Relaxed structures: amorphous SiO2/HfO2 with an oxide layer of 50% Pr and 50% Sc

Each slab has the added oxide between SiO2 below and HfO2 above. Learned potentials melted, quenched and relaxed it. DFT then relaxed only its middle, for up to 12 steps.

A slab (Hf24O108Pr4Sc4Si24), relaxed in r2SCAN:
164
Lattice="10.5 0 0 0 10.5 0 0 0 29" pbc="T T F"
O 8.34 2.939 5.104
O 9.342 5.638 5.343
O 2.795 9.296 5.534
O 4.373 0.968 5.692
O 0.444 3.66 5.702
O 0.24 7.899 5.668
Si 9.357 4.074 5.79
O 2.63 5.498 5.809
O 7.881 7.636 6.065
O 5.598 9.187 6.114
O 5.832 3.13 6.232
Si 9.432 7.019 6.211
Si 4.148 9.952 6.24
O 2.979 3.093 6.309
Si 1.805 4.212 6.434
O 5.072 6.774 6.402
Si 1.552 8.604 6.407
Si 4.413 2.364 6.54
Si 7.42 2.819 6.512
Si 6.339 7.835 6.679
Si 3.541 6.37 6.857
O 8.438 3.956 7.188
O 2.469 7.542 7.272
O 0.802 9.751 7.271
O 7.462 1.465 7.446
O 9.897 6.681 7.751
O 3.784 10.035 7.832
O 1.189 4.68 7.891
O 4.423 2.023 8.129
O 3.766 5.393 8.132
O 6.7 7.83 8.256
Si 0.62 0.262 8.51
O 9.77 1.144 8.496
O 1.883 1.278 8.51
Si 3.447 0.871 8.694
Si 0.252 5.694 8.752
Si 8.202 1.289 8.9
O 7.555 5.549 9.373
Si 6.831 6.97 9.609
O 8.01 2.727 9.654
O 9.903 4.655 9.659
O 0.901 6.817 9.661
O 0.574 9.736 9.744
O 7.791 10.487 9.742
Si 4.152 5.508 9.775
Si 8.372 4.288 10.036
O 5.346 6.571 10.048
O 3.619 0.437 10.249
O 4.49 4.049 10.402
O 7.536 8.004 10.705
O 3.072 6.221 10.759
Si 7.928 9.555 11.049
Si 1.597 6.723 11.093
Si 0.618 9.568 11.325
O 8.089 4.409 11.615
O 9.479 9.473 11.73
Si 3.091 0.681 11.794
O 5.792 2.17 11.825
O 1.34 8.182 11.774
O 1.484 0.273 11.936
Si 4.518 3.233 11.851
O 3.176 2.298 11.973
O 0.889 5.632 12.009
O 6.995 10.176 12.217
Si 6.708 1.228 12.809
O 8.198 1.842 12.924
O 3.975 10.358 12.858
O 4.493 4.225 13.101
Hf 8.568 3.72 13.367
Si 0.31 5.334 13.478
O 0.105 3.725 13.643
O 9.3 5.879 13.664
Pr 8.951 8.188 13.954
O 6.014 1.188 14.272
Pr 5.376 5.737 14.599
O 1.346 5.828 14.575
O 7.125 3.947 14.678
Hf 4.255 0.281 14.849
O 2.48 1.126 14.764
O 6.908 7.439 14.839
O 0.442 8.702 14.969
Pr 2.09 3.487 15.395
O 8.248 9.674 15.495
Sc 1.183 0.059 15.835
O 0.448 2.025 15.86
O 3.466 6.056 15.883
Hf 1.748 7.32 15.966
O 2.732 9.111 15.996
O 4.477 1.985 16.182
O 5.114 9.583 16.222
Hf 6.301 2.898 16.267
O 8.072 1.731 16.39
O 5.478 4.641 16.622
Sc 6.755 8.451 16.55
Si 8.451 0.163 16.728
O 0.079 4.403 16.881
O 9.946 0.287 17.347
Hf 9.77 2.639 17.307
O 0.318 7.038 17.321
O 2.458 0.447 17.673
O 7.927 7.083 17.735
O 2.891 3.739 17.814
O 8.16 3.987 17.759
O 7.364 10.123 17.753
Sc 4.113 5.614 17.933
O 2.751 7.317 17.89
Hf 3.791 9.133 17.892
Hf 9.462 5.742 18.018
Hf 3.887 1.82 18.249
O 5.373 7.791 18.152
O 5.822 2.581 18.35
O 4.83 0.141 18.893
O 0.236 2.508 19.024
O 5.664 5.358 19.297
Hf 6.838 7.155 19.449
Pr 0.825 0.164 19.459
Hf 7.01 3.821 19.468
Hf 1.663 3.896 19.507
O 0.317 5.47 19.492
Hf 1.421 7.3 19.492
Sc 6.771 0.273 19.555
O 0.028 8.598 19.561
O 2.758 8.968 19.835
O 2.879 5.519 19.915
O 8.18 5.555 19.906
O 7.909 1.988 19.956
O 2.857 2.163 19.962
O 7.578 8.963 20.032
O 1.599 0.26 21.62
O 6.849 0.259 21.61
O 1.599 3.758 21.619
O 6.85 3.758 21.609
O 1.6 7.257 21.62
O 6.851 7.257 21.609
O 4.124 0.254 21.814
O 9.376 0.253 21.811
O 4.125 3.753 21.814
O 9.377 3.755 21.81
O 4.125 7.253 21.813
O 9.378 7.255 21.808
Hf 3.011 2.004 22.106
Hf 8.264 2.004 22.094
Hf 3.011 5.503 22.106
Hf 8.264 5.504 22.094
Hf 3.013 9.003 22.105
Hf 8.264 9.003 22.094
Hf 0.347 0.253 23.202
Hf 5.601 0.252 23.196
Hf 0.346 3.753 23.202
Hf 5.601 3.753 23.196
Hf 0.346 7.253 23.201
Hf 5.6 7.252 23.195
O 1.641 2.007 23.579
O 4.454 2.003 23.627
O 6.894 2.006 23.567
O 9.7 2.004 23.622
O 1.641 5.504 23.578
O 4.453 5.503 23.627
O 6.893 5.505 23.565
O 9.699 5.505 23.624
O 1.641 9.006 23.576
O 4.453 9.002 23.627
O 6.893 9.005 23.564
O 9.699 9.002 23.624

A slab (Hf24O108Pr4Sc4Si24), relaxed in r2SCAN:
164
Lattice="10.5 0 0 0 10.5 0 0 0 29" pbc="T T F"
O 6.88 1.986 5.334
O 9.453 3.037 5.324
O 0.9 5.006 5.427
O 8.8 5.603 5.548
O 7.811 8.13 5.569
O 8.746 0.333 5.707
O 3.539 5.602 5.725
O 6.226 5.941 5.827
Si 8.409 1.913 5.91
Si 9.922 4.499 5.944
O 1.839 7.519 5.938
O 4.389 0.881 5.986
O 4.967 3.49 6.033
Si 2.026 5.938 6.191
Si 7.684 6.596 6.17
O 2.057 10.131 6.238
Si 5.539 1.998 6.257
Si 4.941 5.082 6.343
O 10.185 8.838 6.256
Si 8.664 9.329 6.317
Si 1.22 8.806 6.681
Si 3.386 0.126 7.028
O 8.416 2.32 7.481
O 10.035 4.465 7.572
O 3.985 9.291 7.713
O 5.978 1.661 7.803
O 1.813 5.718 7.792
O 7.998 6.759 7.785
O 8.048 9.364 7.837
O 4.933 5.23 7.947
O 3.024 1.074 8.271
O 1.264 8.725 8.302
O 1.68 3.224 8.37
Si 0.859 4.606 8.486
O 5.887 7.891 8.496
Si 7.259 2.281 8.596
Si 7.469 8.053 8.637
Si 4.512 8.521 9.015
Si 2.823 2.402 9.147
O 6.788 3.708 9.138
O 4.249 3.114 9.294
Si 5.279 4.393 9.318
O 3.526 7.42 9.676
O 9.851 9.918 9.68
O 7.901 1.427 9.838
Si 0.829 9.24 9.768
O 0.455 5.053 9.968
O 4.782 9.682 10.123
O 7.794 8.028 10.212
Si 9.058 0.528 10.568
O 1.716 10.342 10.567
O 2.343 2.224 10.685
O 1.101 7.932 10.66
O 5.296 4.844 10.837
Si 2.6 7.409 11.036
O 10.229 1.438 11.248
Si 1.391 1.168 11.46
Si 0.759 5.253 11.566
Si 7.543 8.713 11.636
O 2.253 5.972 11.678
Si 4.524 9.574 11.72
O 8.173 10.205 11.652
O 3.417 8.414 12.043
Pr 5.598 2.813 12.113
O 10.106 6.225 12.232
O 6.008 8.919 12.194
O 0.708 3.859 12.291
O 4.293 0.495 12.391
O 8.123 7.853 12.859
O 1.535 1.221 13.062
O 7.872 3.074 13.233
Si 9.716 7.426 13.255
O 0.043 8.773 13.275
Sc 10.329 2.552 13.483
O 6.417 1.005 13.94
O 4.641 3.331 13.967
Sc 6.507 9.559 14.269
O 9.096 1.025 14.364
Si 7.715 1.88 14.384
Pr 3.379 0.835 14.733
O 9.519 6.963 14.802
O 4.727 9.211 14.921
O 10.16 3.653 14.98
Pr 8.402 4.902 15.03
O 5.788 5.958 15.371
Pr 10.088 9.489 15.361
Hf 4.453 4.374 15.62
O 7.343 2.725 15.724
O 1.853 9.942 15.749
O 7.631 9.518 15.792
Sc 4.59 7.49 15.939
O 3.157 5.887 16.037
O 2.965 3.009 16.071
O 5.514 4.054 17.374
O 3.256 0.875 17.525
O 8.319 4.613 17.457
O 5.86 7.918 17.537
O 0.681 7.994 17.465
O 3.256 8.055 17.495
O 5.972 0.92 17.613
O 8.476 0.935 17.574
O 0.673 0.973 17.573
O 0.967 4.492 17.642
O 8.477 7.932 17.641
Hf 1.944 2.581 17.737
Hf 1.935 6.335 17.68
Hf 7.278 2.622 17.766
Hf 2.046 9.75 17.811
Hf 7.33 9.716 17.825
Sc 7.361 6.337 18.06
O 3.495 6.011 18.944
Hf 4.627 0.94 19.072
Hf 9.852 0.988 19.119
O 3.451 2.834 19.096
Hf 9.909 4.49 19.07
Hf 4.61 7.979 19.133
Hf 9.888 7.968 19.123
O 8.76 2.791 19.213
Hf 4.714 4.402 19.196
O 8.813 6.187 19.447
O 3.506 9.698 19.362
O 8.756 9.72 19.354
O 0.833 6.292 19.508
O 6.013 9.632 19.53
O 0.789 9.698 19.517
O 0.753 2.697 19.555
O 6.041 2.713 19.559
O 5.986 6.155 19.564
O 10.14 0.948 21.224
O 4.891 0.951 21.227
O 4.89 4.448 21.228
O 10.139 4.444 21.22
O 4.89 7.949 21.227
O 10.137 7.947 21.22
O 2.17 0.947 21.419
O 7.42 0.953 21.422
O 2.17 4.45 21.415
O 7.418 4.451 21.421
O 2.169 7.948 21.42
O 7.419 7.952 21.427
Hf 1.055 2.698 21.701
Hf 6.304 2.701 21.711
Hf 1.057 6.197 21.702
Hf 6.307 6.201 21.712
Hf 1.057 9.698 21.703
Hf 6.308 9.702 21.71
Hf 3.642 0.948 22.811
Hf 8.894 0.95 22.81
Hf 3.64 4.448 22.811
Hf 8.895 4.448 22.808
Hf 3.643 7.947 22.812
Hf 8.897 7.949 22.811
O 2.498 2.701 23.227
O 4.94 2.698 23.187
O 7.749 2.702 23.235
O 10.192 2.699 23.18
O 2.498 6.198 23.232
O 4.941 6.2 23.186
O 7.751 6.199 23.238
O 10.193 6.196 23.177
O 2.498 9.699 23.233
O 4.941 9.698 23.183
O 7.751 9.704 23.237
O 10.193 9.693 23.179

A slab (Hf24O108Pr4Sc4Si24), relaxed in r2SCAN:
164
Lattice="10.5 0 0 0 10.5 0 0 0 30" pbc="T T F"
O 8.882 0.385 5.464
O 0.942 1.291 5.558
O 3.593 0.827 5.691
O 0.524 9.231 5.687
O 6.196 0.616 5.777
O 0.556 6.672 5.918
Si 10.387 0.167 6.044
O 2.601 3.229 6.199
Si 7.65 1.052 6.31
Si 2.325 1.642 6.3
O 7.774 2.646 6.257
O 9.667 4.363 6.415
O 2.803 8.039 6.423
Si 1.197 8.036 6.539
O 5.389 7.23 6.606
Si 4.857 0.524 6.675
O 7.023 5.058 6.68
Si 8.195 3.984 7.036
O 4.294 5.002 7.011
Si 0.125 5.529 6.985
Si 5.708 5.776 7.268
Si 4.173 8.086 7.284
Si 2.924 4.26 7.415
O 4.696 9.592 7.376
O 1.544 5.079 7.645
O 10.269 0.291 7.654
O 7.701 0.554 7.862
O 2.305 1.253 7.903
O 4.858 1.587 7.933
O 9.619 6.216 8.079
O 0.794 8.129 8.137
O 8.339 3.732 8.633
O 8.791 8.791 8.559
Si 8.999 10.402 8.565
Si 3.509 1.893 8.81
O 3.242 3.494 8.82
O 3.883 7.493 8.777
Si 9.894 7.629 8.815
O 5.988 5.991 8.855
Si 5.058 7.018 9.779
O 9.264 0.335 10.094
O 3.61 1.376 10.341
O 6.082 8.179 10.262
O 9.923 7.39 10.385
Pr 7.399 4.241 10.568
O 1.783 6.428 10.906
O 5.738 2.809 11.015
O 4.398 6.255 11.032
Si 0.264 6.512 11.442
Si 4.685 1.717 11.537
O 10.075 5.028 11.545
Si 8.708 0.191 11.596
Si 6.891 8.015 11.674
O 7.329 6.471 11.816
O 8.11 9.145 11.826
Si 3.032 6.366 11.94
O 5.359 0.284 12.029
O 7.905 1.46 12.034
O 9.969 0.07 12.73
O 10.429 2.732 12.668
O 0.169 7.257 12.845
O 3.062 7.747 12.793
Si 9.816 4.209 12.948
O 2.837 5.141 12.924
O 5.818 8.341 12.851
O 4.164 2.245 12.987
O 8.173 4.101 12.992
Si 5.438 9.844 13.361
Si 10.373 1.435 13.624
Sc 9.62 8.582 13.67
Pr 6.807 2.244 13.924
O 5.702 4.466 13.943
Sc 7.207 5.768 13.87
Sc 3.863 3.908 13.965
O 4.01 9.746 14.133
O 1.304 1.229 14.294
O 10.261 4.915 14.292
O 8.049 7.633 14.306
Si 3.097 8.41 14.256
O 6.566 10.357 14.388
O 1.608 8.864 14.743
O 9.188 1.613 14.751
O 3.674 7.46 15.429
O 3.396 3.098 15.827
O 7.519 5.434 15.835
O 9.862 8.867 15.753
Hf 1.829 1.817 16.119
Pr 7.512 8.901 16.249
Si 0.906 9.058 16.221
O 7.072 2.221 16.324
O 0.383 3.072 16.391
Pr 10 5.609 16.416
Hf 9.052 2.179 16.748
O 1.175 0.018 16.854
O 4.806 5.435 17.062
O 1.421 7.87 17.245
O 5.929 10.284 17.308
Hf 3.573 7.079 17.371
O 8.53 3.973 17.643
Hf 6.811 5.481 17.647
O 8.364 7.027 17.633
O 8.416 0.469 17.653
Hf 3.771 3.831 17.739
O 2.327 5.373 17.749
O 5.748 7.534 17.759
O 2.567 2.087 18.057
Hf 6.391 1.553 18.19
O 5.66 3.429 18.301
O 3.438 9.054 18.291
O 10.122 2.065 18.834
O 10.279 5.592 18.841
O 10.089 8.995 18.875
Hf 5.364 9.209 18.857
Hf 9.321 0.253 19.47
O 4.928 0.602 19.481
Sc 9.272 3.901 19.546
Hf 9.208 7.251 19.462
Hf 1.691 8.884 19.462
O 3.285 7.023 19.604
Hf 1.703 5.541 19.737
O 7.692 5.573 19.749
O 7.617 1.843 19.795
Hf 1.601 2.163 19.782
O 3.228 3.873 19.75
O 7.513 9.113 19.764
O 0.977 0.232 20.009
O 0.764 7.303 20.272
O 0.71 3.841 20.355
O 5.234 5.564 21.004
O 5.19 8.975 20.972
O 5.201 2.132 21.286
O 2.742 9.078 21.425
O 8.741 0.247 21.45
O 2.74 1.908 21.5
O 8.627 3.759 21.477
Hf 4.193 7.233 21.541
O 8.662 7.331 21.455
Hf 4.349 0.35 21.56
Hf 4.284 3.858 21.574
O 2.749 5.573 21.609
Hf 7.178 2.05 21.83
Hf 7.177 5.553 21.829
Hf 7.178 9.051 21.833
O 6.289 3.801 22.448
O 6.287 0.301 22.455
O 0.263 2.041 22.486
O 0.262 5.546 22.489
O 6.287 7.301 22.456
O 0.261 9.045 22.498
Hf 9.699 0.299 23.202
Hf 9.701 3.799 23.19
Hf 9.699 7.299 23.198
O 3.34 0.297 23.376
Hf 2.013 2.046 23.423
O 3.342 3.801 23.374
Hf 2.014 5.547 23.425
O 3.344 7.299 23.386
Hf 2.014 9.045 23.428
O 8.485 2.049 23.549
O 8.483 5.543 23.545
O 8.483 9.045 23.555
O 0.974 0.299 24.271
O 0.974 3.794 24.262
O 0.973 7.293 24.27

A slab (Hf24O108Pr4Sc4Si24), relaxed in r2SCAN:
164
Lattice="10.5 0 0 0 10.5 0 0 0 29" pbc="T T F"
O 8.595 2.858 5.285
O 10.207 0.818 5.549
O 0.786 3.398 5.461
O 5.875 2.416 5.606
O 2.65 5.409 5.623
O 3.262 2.797 5.759
O 3.583 8.041 5.833
O 1.741 9.798 5.825
Si 10.053 2.413 5.887
O 4.184 0.282 6.045
Si 7.246 3.088 6.186
Si 2.167 3.931 6.164
O 9.866 8.601 6.243
Si 4.482 1.883 6.29
O 5.073 6.066 6.397
Si 3.532 6.531 6.437
O 7.477 7.368 6.434
Si 3.209 9.513 6.42
Si 0.245 10.005 6.359
O 7.181 4.684 6.468
Si 6.567 6.095 6.971
Si 8.673 8.107 7.267
O 10.048 2.59 7.497
O 7.49 2.323 7.595
O 2.063 4.099 7.798
O 4.572 2.184 7.879
O 0.291 10.341 7.949
O 2.935 6.519 7.957
O 3.147 9.309 8.023
O 8.343 9.506 8.062
Si 8.811 2.454 8.517
O 8.938 7.068 8.536
O 6.499 6.269 8.592
Si 2.335 5.307 8.869
Si 9.527 10.202 8.959
Si 4.877 1.488 9.329
O 6.078 0.36 9.41
O 9.006 1.155 9.425
O 8.623 3.766 9.398
O 1.07 5.921 9.616
Si 7.64 6.935 9.552
Si 3.369 9.52 9.572
O 3.574 0.607 9.784
O 3.445 4.858 10.015
O 4.705 8.665 9.993
O 7.184 8.368 10.201
O 9.939 9.511 10.349
O 5.041 2.725 10.36
Si 6.055 9.544 10.424
O 2.292 8.869 10.605
O 7.831 5.87 10.72
Si 8.633 4.463 10.836
Si 4.024 3.74 11.127
Si 0.544 5.997 11.174
O 10.167 4.64 11.301
O 9.952 7.187 11.335
O 2.792 2.911 11.725
Si 9.851 8.727 11.767
O 1.866 0.547 11.88
O 7.829 3.634 11.941
Pr 3.904 6.842 11.887
O 5.8 10.046 11.9
Si 2.072 9.497 12.131
O 1.774 6.207 12.153
O 4.669 4.604 12.312
O 0.689 8.91 12.733
O 8.657 9.188 12.709
Si 2.136 1.869 12.767
O 3.305 9.025 13.047
O 0.786 2.394 13.378
Si 8.014 4.042 13.496
Sc 4.989 10.355 13.701
O 3.203 1.346 13.949
O 9.259 5.021 13.896
O 6.801 4.88 14.116
O 4.036 6.547 14.088
O 8.418 2.678 14.273
O 6.093 8.588 14.327
O 6.664 0.537 14.417
Hf 7.945 9.339 14.547
Sc 4.914 4.745 14.593
Sc 10.372 3.538 14.68
O 1.157 5.224 15.24
Pr 1.02 7.626 15.358
O 8.957 7.811 15.425
Hf 4.622 7.834 15.533
Sc 7.346 1.762 15.732
O 5.661 2.972 15.688
O 4.072 9.94 15.781
O 1.078 10.017 15.812
Hf 2.433 0.895 15.86
O 1.577 2.806 15.897
O 8.672 0.068 16.043
Pr 7.996 5.757 16.115
O 5.62 6.194 16.086
Si 2.004 4.343 16.286
O 3.615 4.42 16.262
O 9.265 3.761 16.499
O 3.059 7.17 16.603
O 3.574 1.416 17.455
Hf 4.943 2.959 17.583
O 0.384 8.151 17.56
O 5.494 8.279 17.562
Hf 10.053 10.042 17.561
O 0.368 1.296 17.676
O 6.279 1.296 17.66
O 1.28 4.551 17.744
O 6.246 4.564 17.776
Hf 4.517 6.09 17.997
Hf 4.587 10.086 17.974
Hf 10.243 3.055 18.107
O 8.237 6.098 18.575
O 3.771 4.274 18.709
O 2.965 9.414 18.654
O 8.325 10.227 18.712
O 8.406 2.913 19.053
O 3.005 6.641 19.213
Pr 7.38 8.147 19.314
Hf 1.49 8.162 19.255
Hf 7.21 1.228 19.485
Hf 7.221 4.652 19.484
Hf 2.043 4.877 19.649
O 0.239 9.699 19.648
O 5.861 2.882 19.73
O 5.761 6.31 19.707
O 5.764 10.114 19.697
O 0.664 3.242 19.835
O 0.574 6.366 19.837
O 3.855 1.207 21.37
O 9.106 1.213 21.364
O 3.852 4.71 21.367
O 9.101 4.712 21.365
O 3.854 8.21 21.37
O 9.104 8.204 21.367
O 1.131 1.206 21.566
O 6.383 1.207 21.557
O 1.129 4.707 21.57
O 6.379 4.707 21.558
O 1.131 8.201 21.569
O 6.381 8.207 21.558
Hf 5.265 2.956 21.849
Hf 5.265 6.457 21.847
Hf 0.017 2.956 21.852
Hf 0.015 6.454 21.857
Hf 0.018 9.954 21.851
Hf 5.265 9.957 21.852
Hf 7.852 1.207 22.947
Hf 7.849 4.706 22.949
Hf 7.85 8.206 22.95
Hf 2.602 1.204 22.955
Hf 2.603 4.705 22.956
Hf 2.603 8.203 22.957
O 3.896 2.956 23.321
O 9.143 2.959 23.32
O 3.899 6.457 23.324
O 9.144 6.456 23.329
O 3.896 9.959 23.327
O 9.144 9.96 23.318
O 1.454 2.955 23.382
O 6.702 2.957 23.375
O 1.456 6.454 23.388
O 6.703 6.457 23.373
O 1.454 9.953 23.38
O 6.704 9.957 23.375

A slab (Hf24O108Pr4Sc4Si24), relaxed in r2SCAN:
164
Lattice="10.5 0 0 0 10.5 0 0 0 29" pbc="T T F"
O 2.804 2.815 5.28
O 8.186 3.61 5.262
O 5.684 2.677 5.428
O 4.209 0.537 5.491
O 9.304 6.249 5.518
O 7.726 0.898 5.646
O 0.268 4.088 5.601
O 0.856 7.983 5.703
Si 4.201 2.12 5.853
Si 7.235 2.443 5.936
Si 9.264 4.665 5.935
O 8.827 8.846 5.944
O 6.186 9.282 5.924
O 3.549 8.567 6.011
Si 1.425 3.113 6.172
Si 9.853 7.605 6.254
Si 4.667 9.713 6.312
Si 7.643 9.903 6.337
O 0.707 1.694 6.566
Si 2.077 8.446 6.686
O 1.689 9.894 7.291
O 4.124 2.274 7.459
O 8.797 4.752 7.489
O 7.365 2.613 7.558
O 1.978 3.761 7.557
Si 0.971 0.713 7.849
O 2.145 7.383 7.919
O 10.065 7.369 7.881
O 4.688 10.034 7.9
O 7.71 10.076 7.948
Si 2.926 2.761 8.426
Si 7.881 3.848 8.476
O 10.11 0.345 8.611
O 1.993 1.491 8.856
Si 0.854 7.152 8.884
O 6.7 4.653 9.236
Si 8.712 10.275 9.17
Si 4.57 9.944 9.531
O 8.855 3.159 9.593
O 1.01 5.745 9.626
O 3.491 3.592 9.659
O 3.112 9.436 9.947
O 0.811 8.322 9.987
O 8.527 8.851 9.982
O 5.807 8.957 10.139
O 8.038 0.753 10.27
O 4.847 0.854 10.32
Si 8.332 2.237 10.833
Si 6.551 4.499 10.864
Si 7.199 8.66 10.861
Si 1.812 9.157 10.966
O 6.95 2.975 11.236
Si 3.63 3.944 11.211
Si 1.027 5.373 11.209
O 0.359 3.906 11.253
O 5.033 4.765 11.406
O 7.407 5.592 11.611
O 2.565 5.039 11.743
O 1.007 10.323 11.692
Si 4.537 1.136 11.911
O 3.691 2.549 12.036
O 9.338 2.044 12.095
O 0.201 6.408 12.091
O 2.463 8.197 12.133
O 7.411 8.085 12.275
O 3.775 10.368 12.5
Si 10.311 3.29 12.642
O 5.84 1.28 12.845
Sc 8.853 6.255 12.755
Si 3.32 8.988 13.274
O 9.301 4.33 13.354
O 0.961 2.718 13.574
Pr 5.578 6.099 13.789
O 4.484 8.086 13.838
Pr 0.457 0.417 13.915
O 6.036 3.665 14.12
Si 5.846 2.071 14.284
O 7.748 6.326 14.46
O 2.378 9.611 14.474
O 7.109 1.533 15.112
O 4.432 1.73 15.075
O 9.463 9.114 15.181
Pr 3.062 3.642 15.476
Pr 8.356 3.736 15.507
O 9.66 1.683 15.664
O 4.72 5.383 15.808
O 1.813 1.637 15.895
Hf 8.493 7.472 15.948
Sc 8.223 0.11 16.019
Sc 3.162 0.239 15.965
O 9.767 5.707 16.045
O 6.962 8.901 16.083
O 1.552 3.91 17.251
Hf 0.37 1.923 17.411
O 7.041 6.753 17.386
O 4.472 0.073 17.543
O 6.842 3.671 17.477
O 1.881 10.178 17.474
O 4.212 3.493 17.613
O 9.703 0.083 17.684
O 7.022 0.358 17.685
O 9.566 3.544 17.651
Hf 5.49 5.344 17.742
O 1.52 7.179 17.67
Hf 0.293 5.473 17.806
O 4.489 7.284 17.766
O 9.475 7.49 17.773
Hf 5.803 8.894 17.787
Sc 5.691 1.932 18.081
Hf 0.475 8.896 18.196
O 1.839 1.852 18.938
Hf 3.09 0.079 19.198
Hf 2.89 3.612 19.156
Hf 8.184 3.625 19.203
Hf 3.004 7.112 19.179
O 7.136 8.81 19.244
Hf 8.337 0.252 19.267
Hf 8.113 7.008 19.256
O 1.83 5.348 19.357
O 7.066 1.984 19.542
O 7.006 5.33 19.452
O 4.337 5.351 19.516
O 9.594 5.441 19.521
O 4.318 1.831 19.646
O 9.613 1.884 19.617
O 1.873 8.867 19.628
O 4.422 8.992 19.633
O 9.65 9.023 19.744
O 3.224 0.157 21.31
O 8.475 0.151 21.31
O 3.22 3.646 21.306
O 8.471 3.654 21.309
O 3.225 7.152 21.305
O 8.473 7.151 21.311
O 0.501 0.151 21.508
O 5.753 0.152 21.501
O 5.749 3.649 21.503
O 0.499 3.652 21.506
O 0.501 7.15 21.499
O 5.751 7.152 21.507
Hf 4.634 1.9 21.794
Hf 9.887 1.901 21.794
Hf 4.638 5.4 21.789
Hf 9.885 5.401 21.794
Hf 4.639 8.902 21.791
Hf 9.887 8.9 21.794
Hf 1.973 0.151 22.895
Hf 7.222 0.151 22.893
Hf 1.972 3.65 22.893
Hf 7.22 3.65 22.893
Hf 1.973 7.149 22.889
Hf 7.223 7.15 22.897
O 0.824 1.901 23.321
O 3.266 1.902 23.269
O 6.073 1.9 23.32
O 8.514 1.903 23.265
O 0.826 5.403 23.319
O 3.267 5.4 23.259
O 6.075 5.401 23.318
O 8.516 5.402 23.269
O 0.826 8.898 23.32
O 3.267 8.902 23.261
O 6.076 8.904 23.321
O 8.517 8.901 23.267

A slab (Hf24O108Pr4Sc4Si24), relaxed in r2SCAN:
164
Lattice="10.5 0 0 0 10.5 0 0 0 29" pbc="T T F"
O 7.322 1.73 5.381
O 6.641 9.567 5.461
O 9.236 10.458 5.49
O 7.495 7.1 5.647
O 0.609 8.67 5.606
O 7.77 4.581 5.699
O 1.306 0.767 5.85
Si 7.697 0.242 5.934
O 10.034 6.24 5.913
O 4.83 7.526 6.049
O 2.22 6.694 6.107
Si 0.179 10.134 6.145
Si 6.352 8.117 6.193
O 3.028 2.708 6.32
Si 7.357 3.101 6.288
Si 8.454 5.959 6.289
O 4.219 4.967 6.409
Si 0.727 7.261 6.407
Si 3.73 6.478 6.673
O 5.844 3.1 6.905
Si 1.938 1.7 7.022
Si 4.263 3.494 7.076
O 8.655 2.882 7.216
O 7.672 0.173 7.568
O 0.671 2.4 7.823
O 6.643 8.289 7.776
O 0.143 10.117 7.775
O 8.443 6.073 7.923
O 0.541 7.594 8.008
O 2.887 0.908 8.108
O 3.634 6.554 8.271
Si 9.725 2.888 8.404
Si 7.491 9.409 8.577
O 3.903 3.24 8.668
Si 0.024 8.908 8.855
O 10.012 4.357 9.039
O 8.9 8.815 9.141
Si 3.577 1.74 9.329
Si 9.086 5.625 9.371
O 8.993 2.047 9.536
O 4.777 0.739 9.784
Si 3.834 6.978 9.81
O 6.61 9.461 9.941
O 4.093 8.585 10.115
O 0.75 9.291 10.213
O 7.779 5.205 10.28
O 5.173 6.204 10.299
O 10.117 6.552 10.318
O 2.454 6.388 10.427
Si 5.109 9.824 10.496
O 2.67 1.938 10.619
Si 9.144 1.627 11.077
Si 6.513 5.898 11.123
Si 1.053 6.45 11.238
O 8.219 0.375 11.274
O 0.226 1.531 11.299
O 7.276 7.154 11.755
Si 1.724 1.559 11.883
Sc 7.959 9.05 11.879
Si 0.816 9.292 11.869
O 5.359 9.978 12.079
O 8.63 2.699 12.205
O 0.749 5.213 12.21
O 1.294 7.772 12.165
O 6.167 4.835 12.327
O 1.888 10.449 12.309
O 9.88 9.405 12.586
O 1.993 2.631 13.023
Pr 8.793 5.282 13.102
O 3.695 5.292 13.397
O 6.64 1.382 13.583
Si 5.926 10.396 13.602
Si 8.128 2.048 13.664
Si 5.232 4.964 13.736
O 7.238 9.409 13.721
Hf 1.865 4.541 13.914
O 9.295 7.263 14.123
O 8.028 3.467 14.431
O 9.226 1.17 14.488
O 6.088 6.136 14.508
O 4.712 10.348 14.642
O 5.262 3.634 14.658
O 10.41 4.701 14.653
Sc 9.313 9.405 14.699
O 1.877 6.193 15.422
O 1.912 3.331 15.499
O 0.54 8.74 15.482
Hf 10.381 6.747 15.72
Pr 3.859 2.079 15.878
Hf 10.343 2.908 16.019
Pr 3.042 8.778 16.041
Sc 6.828 3.472 16.079
Hf 6.806 6.875 16.224
O 8.13 8.51 16.236
O 8.576 5.801 16.3
O 0.501 1.396 17.039
O 8.633 3.211 17.048
O 5.196 7.795 17.059
O 3.486 0.239 17.236
O 5.859 2.195 17.2
O 6.268 5.034 17.186
Sc 2.382 5.41 17.3
O 0.424 4.37 17.421
O 3.677 3.966 17.532
O 2.547 7.447 17.797
O 10.26 7.369 17.769
O 8.852 0.184 17.97
Hf 8.392 4.965 18.231
Hf 8.546 8.703 18.24
O 7.41 6.901 18.439
Hf 0.142 0.632 18.884
Hf 5.203 4.031 18.87
O 1.687 9.719 19.029
Pr 7.13 1.288 19.086
Hf 5.524 7.755 19.092
O 6.864 9.315 19.115
Hf 3.28 0.503 19.161
O 7.164 3.708 19.169
Hf 1.11 7.656 19.205
O 1.814 1.996 19.28
O 1.781 5.588 19.304
Hf 0.8 3.831 19.358
O 4.599 2.131 19.643
O 4.746 5.854 19.601
O 9.705 2.289 19.687
O 9.677 5.353 19.69
O 9.901 9.111 19.71
O 4.286 9.264 19.702
O 0.535 0.487 21.346
O 5.784 0.487 21.335
O 0.534 3.985 21.342
O 5.782 3.99 21.335
O 0.536 7.49 21.341
O 5.783 7.486 21.333
O 3.256 0.49 21.528
O 8.509 0.488 21.535
O 3.253 3.988 21.527
O 8.508 3.989 21.535
O 3.257 7.488 21.535
O 8.506 7.491 21.53
Hf 4.373 2.24 21.814
Hf 9.625 2.239 21.827
Hf 4.37 5.737 21.817
Hf 9.621 5.741 21.82
Hf 4.373 9.24 21.815
Hf 9.625 9.238 21.826
Hf 1.791 0.487 22.926
Hf 7.037 0.486 22.921
Hf 1.787 3.986 22.925
Hf 7.034 3.988 22.921
Hf 1.787 7.488 22.925
Hf 7.034 7.487 22.92
O 0.492 2.239 23.303
O 2.936 2.238 23.344
O 5.741 2.24 23.288
O 8.181 2.238 23.348
O 0.489 5.742 23.293
O 2.931 5.734 23.345
O 5.737 5.739 23.292
O 8.179 5.74 23.344
O 0.495 9.237 23.3
O 2.937 9.241 23.344
O 5.741 9.239 23.289
O 8.183 9.236 23.348
